Relaxed structures: R-3m AgInO2(01-12) on P63/mmc ScAl3C3(10-14)

3 cells of AgInO2(01-12) on 1 of ScAl3C3(10-14), with [2-1-10] along [1-210]; the film is strained by +2.9% and +2.1% in the plane and −2.5% along its normal. The learned potential PET-MAD placed the film on the substrate, for up to three pairs of terminations. DFT then relaxed up to 6 Å on each side of the interface, with the rest of the substrate held and the rest of the film rigid, and the same atoms of each slab alone.

The slab of P63/mmc ScAl3C3(10-14) alone (60 Al, 60 C and 20 Sc atoms), relaxed in r2SCAN+rVV10:
140
Lattice="3.3425 0 0 0 20.3137 0 0 0 38.4" pbc="T T F"
Al 3.34 19.152 7.271
C 1.669 19.913 7.635
C 1.667 3.205 8.127
Al 0 7.724 8.22
Al 1.668 12.885 8.425
C 3.341 13.98 8.543
Sc 1.67 5.342 8.604
Sc 1.67 15.714 8.558
C 3.341 17.392 8.57
Al 1.668 1.219 8.732
Al 3.339 3.201 9.024
Al 1.67 18.498 9.053
C 1.669 7.73 9.272
C 1.668 11.16 9.273
C 3.34 1.413 9.962
Al 3.34 11.599 10.098
C 3.341 4.949 10.154
Al 1.67 9.492 10.319
Al 0 14.39 10.555
Sc 3.342 7.135 10.947
C 1.671 15.519 10.916
Sc 0 17.276 10.958
C 1.669 18.91 11.005
Al 3.34 20.129 11.143
Al 1.67 4.783 11.356
C 3.342 9.414 11.601
Al 0 2.42 11.656
C 3.341 12.743 11.696
C 1.67 3.118 12.436
C 1.671 6.481 12.52
Al 1.67 13.28 12.474
Al 0 11.093 12.815
Al 1.671 16.042 12.905
C 0 0.353 13.219
Sc 1.671 8.764 13.256
C 0 17.175 13.293
Sc 1.671 18.921 13.256
Al 1.671 1.486 13.608
Al 0 6.436 13.697
Al 1.671 4.236 14.049
C 1.671 11.06 14.012
C 1.671 14.393 14.049
C 0 4.786 14.842
Al 0 14.942 14.842
C 0 8.118 14.879
Al 1.671 12.743 15.194
Al 0 17.692 15.283
Sc 0 0.257 15.635
C 1.671 2.003 15.598
Sc 0 10.414 15.635
C 1.671 18.825 15.672
Al 0 3.136 15.986
Al 1.671 8.085 16.076
Al 0 5.886 16.427
C 0 12.71 16.39
C 0 16.043 16.427
C 1.671 6.436 17.22
Al 1.671 16.593 17.22
C 1.671 9.768 17.257
Al 0 14.393 17.572
Al 1.671 19.342 17.661
Sc 1.671 1.907 18.013
C 0 3.653 17.976
Sc 1.671 12.064 18.013
C 0 0.161 18.05
Al 1.671 4.786 18.365
Al 0 9.735 18.454
Al 1.671 7.536 18.806
C 1.671 14.36 18.769
C 1.671 17.692 18.806
C 0 8.086 19.599
C 0 11.418 19.636
Al 0 18.242 19.599
Al 0 0.678 20.04
Al 1.671 16.043 19.95
C 1.671 1.811 20.428
Sc 0 3.557 20.391
C 1.671 5.303 20.354
Sc 0 13.714 20.391
Al 0 6.436 20.743
Al 1.671 11.385 20.833
C 0 16.01 21.147
Al 0 9.185 21.184
C 0 19.342 21.184
C 1.671 9.736 21.977
C 1.671 13.068 22.014
Al 1.671 19.892 21.977
Al 0 17.693 22.329
Al 1.671 2.328 22.418
C 0 6.953 22.733
C 0 3.461 22.807
Sc 1.671 5.207 22.77
Sc 1.671 15.364 22.77
Al 1.671 8.086 23.122
Al 0 13.035 23.211
C 1.671 17.66 23.526
C 1.671 0.679 23.563
Al 1.671 10.835 23.563
Al 0 1.229 24.355
C 0 11.385 24.355
C 0 14.718 24.393
Al 1.671 19.343 24.707
Al 0 3.978 24.797
Sc 0 6.857 25.148
C 1.671 8.603 25.111
Sc 0 17.014 25.148
C 1.671 5.111 25.185
Al 0 9.734 25.485
Al 1.671 14.682 25.604
C 0 19.306 25.903
C 0 2.349 25.966
Al 0 12.476 25.953
Al 1.671 3.046 26.744
C 1.671 13.036 26.727
C 1.671 16.372 26.802
Al 0 0.702 27.07
Al 1.671 5.661 27.261
C 0 6.873 27.413
Sc 1.671 8.523 27.441
C 0 10.274 27.481
Sc 1.671 18.645 27.452
Al 1.671 11.391 27.873
Al 0 16.272 28.093
C 1.671 0.532 28.277
Al 1.671 14.159 28.337
C 1.671 4.053 28.427
C 0 18.027 29.13
C 0 14.617 29.155
Al 1.671 2.29 29.406
Al 0 7.299 29.354
Al 0 4.258 29.602
Sc 0 0.104 29.813
C 1.671 8.385 29.851
Sc 0 10.075 29.852
C 1.671 11.806 29.886
Al 0 12.916 30.042
Al 1.671 18.007 30.181
C 0 2.24 30.305
C 0 5.855 30.757
Al 1.671 6.625 31.127
